Relaxed structures from a DFT study of P on N's site in AlN (P63mc)

They can include metastable forms, forms that only their symmetry keeps from distorting, and reference structures, such as a clean host or a free molecule. Many lattices were held, and may come from another functional. Learned potentials proposed many of the starting structures, and made any amorphous part.

A supercell with the defect (80 Al, 79 N and 1 P atoms, charge +1, net moment 1 μB), relaxed in HSE06:
160
Lattice="-12.4285 0 0 6.2142 -5.3817 9.9579 -1.5536 13.4542 0" pbc="T T T"
Al -12.432 1.78 0.006
Al -9.315 1.778 0.002
Al -6.216 1.795 0.012
Al -3.109 1.799 0.014
Al -7.762 4.479 0.002
Al -4.661 4.481 0.005
Al -1.56 4.479 0.001
Al -6.203 7.172 0.001
Al -3.118 7.173 0
Al -7.761 9.877 0.008
Al -1.559 9.876 0.006
Al -12.427 12.558 0.008
Al -9.321 12.557 0.011
Al -6.21 12.562 -0.001
N -10.874 4.429 1.837
N -9.276 7.202 1.836
N -0.042 7.201 1.838
N -10.874 -0.904 1.903
N -7.766 -0.904 1.907
N -4.655 -0.891 1.899
N -1.561 -0.899 1.895
N -9.317 1.779 1.899
N -6.215 1.794 1.91
N -3.107 1.798 1.909
N -0.002 1.78 1.901
N -7.772 4.485 1.906
N -4.66 4.483 1.906
N -1.549 4.487 1.905
Al -10.872 6.276 1.929
N -6.208 7.178 1.894
N -3.112 7.178 1.894
N -10.874 9.858 1.901
N -7.76 9.873 1.901
N -4.661 9.871 1.896
N -1.56 9.872 1.898
Al -10.874 0.887 2.489
Al -7.761 0.888 2.494
Al -4.659 0.9 2.496
Al -1.562 0.89 2.489
Al -9.312 3.567 2.485
Al -6.213 3.585 2.498
Al -3.108 3.588 2.499
Al -0.008 3.568 2.486
Al -7.751 6.279 2.485
Al -4.66 6.278 2.483
Al -1.569 6.28 2.486
Al -9.311 8.986 2.487
Al -6.209 8.971 2.485
Al -3.112 8.973 2.485
Al -0.01 8.986 2.488
Al -10.874 11.658 2.493
Al -7.758 11.668 2.49
Al -4.664 11.662 2.492
Al -1.56 11.667 2.484
P 1.551 6.276 4.347
N -9.32 -1.797 4.391
N -6.191 -1.767 4.392
N -3.116 -1.793 4.396
N -0.017 -1.765 4.383
N -7.745 0.871 4.395
N -4.657 0.906 4.401
N -1.582 0.879 4.391
N 1.554 0.882 4.392
N -9.282 3.503 4.383
N -0.04 3.504 4.383
N -6.215 3.582 4.4
N -3.107 3.588 4.4
N -7.688 6.284 4.384
N -4.661 6.272 4.38
N -1.634 6.286 4.384
N -9.272 9.047 4.385
N -6.206 8.972 4.39
N -3.116 8.977 4.391
N -0.05 9.047 4.387
Al -7.761 -0.913 4.976
Al -4.652 -0.878 4.992
Al -1.569 -0.899 4.978
Al 1.552 -0.908 4.979
Al -9.293 1.729 4.979
Al -0.028 1.729 4.977
Al -6.209 1.79 4.988
Al -3.112 1.798 4.988
Al -7.769 4.482 4.978
Al -4.661 4.485 4.974
Al -1.552 4.486 4.979
Al -6.164 7.181 4.983
Al -3.158 7.184 4.983
Al -7.726 9.918 4.979
Al -4.663 9.873 4.98
Al -1.593 9.923 4.983
Al 1.553 9.868 4.984
Al 1.553 4.171 5.051
Al -9.06 7.331 5.053
Al -0.262 7.333 5.058
N -6.207 -3.587 6.878
N -3.107 -3.592 6.878
N -0.007 -3.581 6.883
N 3.107 -3.591 6.883
N -7.769 -0.907 6.874
N -4.657 -0.889 6.908
N -1.553 -0.902 6.876
N 1.552 -0.904 6.88
N -6.21 1.79 6.904
N -3.11 1.794 6.905
N 0 1.784 6.876
N 3.107 1.783 6.877
N 1.553 4.447 6.908
N -7.774 4.488 6.876
N -4.661 4.493 6.873
N -1.546 4.49 6.877
N -9.292 7.194 6.91
N -6.209 7.177 6.883
N -3.112 7.178 6.883
N -0.031 7.197 6.914
Al 1.552 6.279 7.444
Al -6.221 -1.798 7.461
Al -3.096 -1.804 7.459
Al -0.001 -1.791 7.477
Al 3.104 -1.795 7.471
Al -7.775 0.882 7.458
Al -4.659 0.899 7.492
Al -1.547 0.885 7.459
Al 1.553 0.888 7.469
Al -6.213 3.601 7.451
Al -3.107 3.604 7.452
Al -0.019 3.571 7.489
Al 3.125 3.57 7.489
Al -7.749 6.272 7.492
Al -4.66 6.281 7.479
Al -1.573 6.273 7.495
Al -6.211 8.969 7.474
Al -3.108 8.97 7.476
Al -0.005 8.996 7.497
Al 3.109 8.993 7.493
N -6.218 3.612 9.348
N -3.102 3.613 9.349
N 1.551 6.278 9.348
N -4.661 -4.486 9.371
N -1.548 -4.49 9.373
N 1.554 -4.476 9.384
N 4.654 -4.482 9.38
N -6.232 -1.811 9.355
N -3.088 -1.812 9.354
N 0.001 -1.796 9.376
N 3.105 -1.795 9.371
N -1.534 0.886 9.352
N 1.553 0.892 9.367
N 4.642 0.886 9.352
N -0.004 3.584 9.376
N 3.111 3.585 9.376
N -7.767 6.282 9.379
N -4.66 6.281 9.375
N -1.554 6.282 9.381
N -4.66 0.897 9.464
Al -4.659 -0.973 9.889
Al -6.277 1.831 9.889
Al -3.043 1.833 9.888
Al -4.661 4.491 9.956
Al 1.553 4.488 9.954
Al 3.1 7.175 9.955
